Relaxed crystal structures

NdMg5Sb4 (P-3m1), relaxed in r2SCAN+rVV10:
{"group": "P-3m1", "cell": {"a": 4.609, "c": 14.669}, "sites": [["Nd", "1a", 0, 0, 0], ["Mg", "1b", 0, 0, 0.5], ["Mg", "2d", "1/3", "2/3", 0.1905], ["Mg", "2d", "1/3", "2/3", 0.6735], ["Sb", "2d", "1/3", "2/3", 0.3885], ["Sb", "2d", "1/3", "2/3", 0.8726]]}

CaMgSb (P4/nmm), relaxed in r2SCAN+rVV10:
{"group": "P4/nmm", "origin": 1, "cell": {"a": 4.455, "c": 8.047}, "sites": [["Mg", "2a", 0, 0, 0], ["Sb", "2c", 0, 0.5, 0.246], ["Ca", "2c", 0, 0.5, 0.6473]]}

BaMg5Sb4 (P-3m1), relaxed in r2SCAN+rVV10:
{"group": "P-3m1", "cell": {"a": 4.663, "c": 15.392}, "sites": [["Ba", "1a", 0, 0, 0], ["Mg", "1b", 0, 0, 0.5], ["Mg", "2d", "1/3", "2/3", 0.2043], ["Mg", "2d", "1/3", "2/3", 0.6674], ["Sb", "2d", "1/3", "2/3", 0.3939], ["Sb", "2d", "1/3", "2/3", 0.8554]]}

La2Mg2Sb3 (R-3m), relaxed in r2SCAN+rVV10:
{"group": "R-3m", "cell": {"a": 4.658, "c": 34.071}, "sites": [["La", "6c", 0, 0, 0.3852], ["Mg", "6c", 0, 0, 0.1369], ["Sb", "3a", 0, 0, 0], ["Sb", "6c", 0, 0, 0.2221]]}

CaMgSb (P4/nmm), relaxed in PBEsol:
{"group": "P4/nmm", "origin": 1, "cell": {"a": 4.409, "c": 8.104}, "sites": [["Mg", "2a", 0, 0, 0], ["Sb", "2c", 0, 0.5, 0.251], ["Ca", "2c", 0, 0.5, 0.6466]]}
